Relaxed structures: Pbam PbZrO3(001) on F-43m AlP(100)

2 cells of PbZrO3(001) on 10 of AlP(100), with [010] along [02-1]; the film is strained by +3.9% and +3.5% in the plane and −2.3% along its normal. The learned potential PET-MAD placed the film on the substrate, for up to three pairs of terminations. DFT then relaxed up to 6 Å on each side of the interface, with the rest of the substrate held and the rest of the film rigid, and the same atoms of each slab alone.

The interface (Al70O144P70Pb48Zr48), relaxed in r2SCAN+rVV10:
380
Lattice="-3.8633 11.59 0 -11.59 -3.8633 0 0 0 57.6" pbc="T T F"
P -5.793 -0.013 7.03
P -9.656 3.85 7.03
P -1.93 3.85 7.03
P -13.52 7.714 7.03
P -5.793 7.714 7.03
Al -12.085 0.002 8.726
Al -7.234 -0.001 8.722
Al -4.359 0.002 8.726
Al -11.097 3.862 8.722
Al -8.222 3.865 8.726
Al -3.37 3.862 8.722
Al -14.96 7.725 8.722
Al -12.085 7.729 8.726
Al -7.234 7.725 8.722
Al -4.359 7.729 8.726
P -11.588 -1.932 9.994
P -7.73 -1.929 9.996
P -11.594 1.934 9.996
P -7.725 1.931 9.994
P -3.867 1.934 9.996
P -11.588 5.794 9.994
P -7.73 5.797 9.996
P -3.861 5.794 9.994
P -7.725 9.658 9.994
P -3.867 9.661 9.996
Al -9.658 -1.901 11.377
Al -9.657 1.899 11.372
Al -1.93 1.899 11.372
Al -13.521 1.963 11.377
Al -5.795 1.963 11.377
Al -13.52 5.763 11.372
Al -9.658 5.826 11.377
Al -5.794 5.763 11.372
Al -9.657 9.626 11.372
Al -5.795 9.689 11.377
P -5.794 -0.003 12.713
P -9.658 3.861 12.713
P -1.931 3.861 12.713
P -13.521 7.724 12.713
P -5.794 7.724 12.713
P -9.659 0 12.752
P -1.932 0 12.752
P -13.522 3.864 12.752
P -5.795 3.864 12.752
P -9.659 7.727 12.752
Al -11.59 0 14.094
Al -7.727 0 14.094
Al -3.863 0 14.094
Al 0 0 14.094
Al -11.59 3.863 14.094
Al -7.727 3.863 14.094
Al -3.863 3.863 14.094
Al -11.59 7.727 14.094
Al -7.727 7.727 14.094
Al -3.863 7.727 14.094
P -11.59 -1.932 15.46
P -7.727 -1.932 15.46
P -11.59 1.932 15.46
P -7.727 1.932 15.46
P -3.863 1.932 15.46
P -11.59 5.795 15.46
P -7.727 5.795 15.46
P -3.863 5.795 15.46
P -7.727 9.658 15.46
P -3.863 9.658 15.46
Al -9.658 -1.932 16.826
Al -5.795 -1.932 16.826
Al -9.658 1.932 16.826
Al -5.795 1.932 16.826
Al -1.932 1.932 16.826
Al -13.522 5.795 16.826
Al -9.658 5.795 16.826
Al -5.795 5.795 16.826
Al -1.932 5.795 16.826
Al -5.795 9.658 16.826
P -9.658 0 18.192
P -5.795 0 18.192
P -1.932 0 18.192
P -13.522 3.863 18.192
P -9.658 3.863 18.192
P -5.795 3.863 18.192
P -1.932 3.863 18.192
P -13.522 7.727 18.192
P -9.658 7.727 18.192
P -5.795 7.727 18.192
Al -11.59 0 19.558
Al -7.727 0 19.558
Al -3.863 0 19.558
Al 0 0 19.558
Al -11.59 3.863 19.558
Al -7.727 3.863 19.558
Al -3.863 3.863 19.558
Al -11.59 7.727 19.558
Al -7.727 7.727 19.558
Al -3.863 7.727 19.558
P -7.739 -1.932 20.931
P -11.579 1.933 20.931
P -7.731 1.921 20.916
P -3.821 1.928 20.912
P -11.64 5.791 20.942
P -7.765 5.788 20.898
P -3.858 5.804 20.893
P -7.74 9.671 20.945
P -3.855 9.669 20.926
P -11.549 -1.94 20.973
Al -5.771 1.89 22.229
Al -5.811 5.825 22.201
Al -5.823 -1.937 22.309
Al -9.642 1.913 22.317
Al -1.914 1.951 22.312
Al -9.69 5.713 22.262
Al -13.562 5.795 22.349
Al -1.946 5.816 22.275
Al -5.784 9.726 22.282
Al -9.608 -1.923 22.375
P -5.769 3.868 23.492
P -9.69 7.647 23.603
P -5.814 7.763 23.554
P -5.793 0.004 23.67
P -1.906 0.04 23.742
P -9.711 3.837 23.712
P -13.522 3.852 23.714
P -1.862 3.894 23.657
P -9.659 0.014 23.764
P -13.495 7.716 23.812
Al -7.655 3.506 24.79
Al -3.859 4.282 24.756
Al -3.94 7.19 24.794
Al -7.753 8.181 24.776
Al -11.583 -3.064 24.881
Al -3.872 -0.6 24.874
Al -7.692 0.648 24.887
Al -11.507 6.995 24.897
Al -11.604 0.477 25.144
Al -11.637 3.308 25.139
P -4.451 5.687 26.396
P -8.122 9.528 26.547
P -11.148 -1.489 26.579
P -7.486 2.16 26.593
P -11.67 5.298 26.572
O -10.36 5.122 27.486
O -12.061 -1.524 27.951
O -3.431 1.328 28.43
O -13.937 4.456 28.511
O -15.109 7.323 28.467
O -9.248 -0.407 28.64
O -6.209 0.116 28.59
O -7.904 6.049 28.561
Zr -13.355 6.479 28.603
Zr -3.216 6.594 28.597
O -12.018 8.13 28.562
Zr -7.557 -1.4 28.654
Zr -1.624 0.426 28.731
Zr -11.07 0.639 28.703
O -13.084 1.409 28.741
Zr -5.305 2.097 28.672
Zr -8.907 4.253 28.695
O -5.173 7.408 28.691
Zr -7.219 7.928 28.653
O -10.27 2.441 28.954
O -4.524 3.968 29.018
O -6.226 10.188 29.081
O -7.275 3.207 29.229
O -9.058 8.839 29.152
Pb -4.609 -0.909 30.359
Pb -2.525 3.788 30.369
Pb -5.904 5.117 30.426
O -11.321 0.042 30.545
O -9.594 4.578 30.544
O -12.873 6.176 30.499
Pb -10.44 7.481 30.47
Pb -4.792 9.063 30.538
O -7.294 -1.511 30.583
O -1.273 0.886 30.59
O -5.472 1.828 30.65
O -3.516 6.176 30.562
Pb -11.729 3.436 30.66
O -6.913 7.999 30.651
Pb -7.933 1.549 30.761
Pb -10.479 -2.407 30.912
O -10.37 2.394 32.298
O -4.491 4.24 32.332
O -13.151 1.309 32.425
O -7.431 3.183 32.37
O -14.875 7.4 32.425
O -9.167 9.125 32.366
O -6.161 10.059 32.403
O -12.002 8.116 32.452
Zr -7.429 -1.553 32.643
Zr -1.633 0.371 32.627
Zr -11.143 0.488 32.596
Zr -5.164 2.334 32.621
Zr -9.101 4.382 32.609
Zr -13.173 6.22 32.575
Zr -3.301 6.316 32.62
Zr -7.421 8.078 32.619
O -9.3 -0.623 32.677
O -14.029 4.306 32.741
O -8.249 6.198 32.815
O -3.395 1.369 32.863
O -12.108 -1.524 32.962
O -6.313 0.407 32.962
O -11.146 5.236 32.956
O -5.351 7.168 32.956
Pb -10.581 -2.603 34.599
O -6.974 -1.811 34.599
Pb -4.786 -0.672 34.599
O -1.179 0.12 34.599
O -11.447 0.695 34.599
Pb -7.844 1.481 34.601
O -5.652 2.626 34.599
Pb -2.049 3.413 34.601
Pb -11.727 3.455 34.602
O -9.293 3.858 34.599
Pb -5.932 5.387 34.602
O -3.498 5.79 34.599
O -12.999 6.61 34.599
Pb -10.562 7.003 34.6
O -7.204 8.542 34.599
Pb -4.767 8.935 34.6
O -12.108 -1.524 36.235
O -6.313 0.408 36.235
O -11.144 5.238 36.243
O -5.349 7.17 36.243
O -9.209 -0.558 36.437
O -3.414 1.374 36.437
O -14.043 4.268 36.433
O -8.248 6.2 36.433
Zr -7.402 -1.534 36.599
Zr -11.022 0.411 36.599
Zr -1.607 0.397 36.599
Zr -5.226 2.343 36.599
Zr -9.108 4.332 36.599
Zr -13.18 6.134 36.598
Zr -3.313 6.264 36.599
Zr -7.385 8.065 36.598
O -13.218 1.224 36.842
O -10.378 2.368 36.844
O -7.423 3.156 36.842
O -4.583 4.3 36.844
O -14.866 7.311 36.844
O -11.915 8.104 36.848
O -9.071 9.242 36.844
O -6.12 10.036 36.848
Pb -10.47 -2.723 38.602
O -7.072 -1.118 38.6
Pb -4.675 -0.791 38.602
O -11.353 0.002 38.6
O -1.277 0.814 38.6
Pb -7.949 1.594 38.603
O -5.558 1.934 38.6
Pb -11.733 3.307 38.601
Pb -2.154 3.526 38.603
O -9.616 4.467 38.6
Pb -5.938 5.238 38.601
O -12.675 6.001 38.6
O -3.821 6.399 38.6
Pb -10.556 7.159 38.6
O -6.88 7.932 38.6
Pb -4.761 9.091 38.6
O -11.916 8.106 40.35
O -6.121 10.037 40.35
O -13.216 1.228 40.359
O -10.375 2.367 40.354
O -7.421 3.16 40.359
O -4.58 4.299 40.354
O -14.865 7.311 40.358
O -9.07 9.243 40.358
Zr -7.402 -1.534 40.602
Zr -11.021 0.412 40.602
Zr -1.607 0.397 40.602
Zr -5.226 2.344 40.602
Zr -9.109 4.332 40.602
Zr -13.18 6.132 40.604
Zr -3.314 6.263 40.602
Zr -7.385 8.063 40.604
O -9.21 -0.56 40.764
O -3.415 1.372 40.764
O -14.045 4.268 40.764
O -8.25 6.2 40.764
O -12.108 -1.524 40.964
O -6.313 0.407 40.964
O -11.146 5.236 40.958
O -5.351 7.168 40.958
Pb -10.581 -2.603 42.601
O -6.974 -1.811 42.601
Pb -4.786 -0.672 42.601
O -1.179 0.12 42.601
O -11.447 0.695 42.601
Pb -7.844 1.481 42.603
O -5.652 2.626 42.601
Pb -2.049 3.413 42.603
Pb -11.727 3.455 42.604
O -9.293 3.858 42.601
Pb -5.932 5.387 42.604
O -3.498 5.79 42.601
O -12.999 6.61 42.601
Pb -10.562 7.003 42.602
O -7.204 8.542 42.601
Pb -4.767 8.935 42.602
O -12.108 -1.524 44.237
O -6.313 0.408 44.237
O -11.144 5.238 44.245
O -5.349 7.17 44.245
O -9.209 -0.558 44.44
O -3.414 1.374 44.44
O -14.043 4.268 44.435
O -8.248 6.2 44.435
Zr -7.402 -1.534 44.602
Zr -11.022 0.411 44.601
Zr -1.607 0.397 44.602
Zr -5.226 2.343 44.601
Zr -9.108 4.332 44.601
Zr -13.18 6.134 44.6
Zr -3.313 6.264 44.601
Zr -7.385 8.065 44.6
O -13.218 1.224 44.844
O -10.378 2.368 44.846
O -7.423 3.156 44.844
O -4.583 4.3 44.846
O -14.866 7.311 44.846
O -11.915 8.104 44.85
O -9.071 9.242 44.846
O -6.12 10.036 44.85
Pb -10.478 -2.779 46.592
O -7.031 -1.247 46.616
Pb -4.683 -0.847 46.592
O -11.395 0.13 46.617
O -1.236 0.685 46.616
Pb -7.955 1.659 46.596
O -5.6 2.061 46.617
Pb -11.698 3.252 46.593
Pb -2.16 3.59 46.596
O -9.573 4.338 46.616
Pb -5.903 5.184 46.593
O -12.712 6.126 46.616
O -3.778 6.269 46.616
Pb -10.591 7.216 46.59
O -6.917 8.058 46.616
Pb -4.796 9.148 46.59
O -10.601 2.376 48.469
O -7.595 3.013 48.475
O -4.806 4.308 48.469
O -1.8 4.944 48.475
O -14.692 7.453 48.47
O -11.687 8.09 48.469
O -8.897 9.385 48.47
O -5.891 10.022 48.469
Zr -7.385 -1.418 48.67
Zr -11.044 0.295 48.672
Zr -1.59 0.514 48.67
Zr -5.249 2.227 48.672
Zr -9.197 4.417 48.672
Zr -13.094 6.052 48.671
Zr -3.402 6.349 48.672
Zr -7.299 7.983 48.671
O -9.216 -0.566 48.803
O -3.421 1.366 48.803
O -14.044 4.269 48.804
O -8.249 6.201 48.804
O -12.109 -1.528 48.886
O -6.314 0.403 48.886
O -11.143 5.237 48.883
O -5.348 7.169 48.883
Pb -10.529 -2.976 50.519
Pb -4.734 -1.044 50.519
Pb -7.897 1.853 50.518
Pb -11.544 3.125 50.517
Pb -2.102 3.785 50.518
Pb -5.75 5.057 50.517
Pb -10.747 7.342 50.517
Pb -4.952 9.274 50.517
O -6.849 -1.906 50.58
O -1.054 0.026 50.58
O -11.576 0.788 50.583
O -5.781 2.72 50.583
O -9.335 3.703 50.582
O -3.54 5.635 50.582
O -12.957 6.765 50.58
O -7.162 8.697 50.58
